Relaxed surfaces of FeNiSi4 (P4/mmm)

Miller indices refer to the conventional cell with roughly a = 2.7 Å, c = 10.3 Å. A slab's termination, or an adsorbate's site, needn't be the most stable one. Unless it was free, the lattice is the bulk crystal's, which may come from another functional.

A (001) slab (2 Fe, 2 Ni and 8 Si atoms), relaxed in r2SCAN:
12
Lattice="2.7768 0 0 0 5.3602 0 0 0 24.3094" pbc="T T F"
Ni 0 2.68 7.546
Si 1.388 1.168 8.408
Si 1.388 4.193 8.408
Si 1.388 1.349 10.775
Si 1.388 4.011 10.775
Fe 0 0 12.14
Fe 0 2.68 12.17
Si 1.388 1.331 13.535
Si 1.388 4.029 13.535
Si 1.388 1.513 15.902
Si 1.388 3.848 15.902
Ni 0 0 16.764
